Crystal record: W4PtGaS8 (F-43m)

This crystal was built from Cr4NiGaS8 (F-43m; itself a constructed crystal) by replacing Cr by W, then replacing Ni by Pt.

How was it computed?
The geometry is from r2SCAN (our DFT code, 500 eV cutoff) under symmetry constraints. Values from the hybrid HSE06 (our DFT code), PBEsol (our DFT code) and the machine-learned potential PET-OMat-S follow a separate relaxation.

Computing times, on virtual CPUs of a shared AMD EPYC server
Method | k-points | One run
r2SCAN (our DFT code) | 6×6×6 | 55 s on 1 CPU
PBEsol (our DFT code) | 6×6×6 | 34 s on 1 CPU
r2SCAN (our DFT code, second run) | 6×6×6 | 36 s on 1 CPU
r2SCAN-L (VASP) | 6×6×6 | not given
HSE06 (our DFT code) | 6×6×6 | 93 s on 8 CPUs
HSE12s (our DFT code) | 6×6×6 | 65 s on 8 CPUs
PET-OMat-S | n/a | under 1 s on 1 CPU
One run is the wall time to compute the 14-atom cell from scratch, at fixed geometry with those k-points, plus any analysis of its bands, orbitals and charges, which differs between methods.

The formation energy's elemental references include the S8 molecule. HSE06 tends to make a metal's bands too wide and its moments too large, so a GGA is often nearer to measurement. The density of states is a broadened average over interpolated bands, and can be 20% or more from the value at the Fermi level itself. A review of the runs doubts the density of states, as the average over energy may be far from the value at the Fermi level itself, and can even change the other way.

Where are the atoms?
The crystal is cubic, F-43m (No. 216), with a = 10.066 Å. Its sites are S 16e (0.1143, 0.1143, 0.3857), 16e (0.1257, 0.1257, 0.8743); W 16e (0.1477, 0.1477, 0.6477); Pt 4a (0, 0, 0); Ga 4c (1/4, 1/4, 1/4).

What does the calculation predict?
Property | Method and value
Formation energy (eV/atom) | r2SCAN gives −0.593, HSE06 gives −0.536, PBEsol gives −0.551, PET-OMat-S gives −0.452
Volume per atom (Å³) | r2SCAN gives 18.21, HSE06 gives 18.03, PBEsol gives 17.86, PET-OMat-S gives 18.55
Bulk modulus (GPa) | r2SCAN gives 136, PBEsol gives 143
Density of states within 0.4 eV of E_F (states/eV per atom) | r2SCAN gives 0.43, HSE06 gives 0.40, PBEsol gives 0.45
Shear modulus (GPa) | r2SCAN gives 16, PBEsol gives 16
Highest phonon at Γ (cm⁻¹) | HSE06 gives 623, PBEsol gives 619, PET-OMat-S gives 583

It has no band gap in r2SCAN, and the states at the Fermi level are mainly W d. It has none in HSE06 or HSE12s either.

What is known of its stability?
At 0 K, PBEsol finds no imaginary vibration at the zone centre, though HSE06 finds it unstable against strain.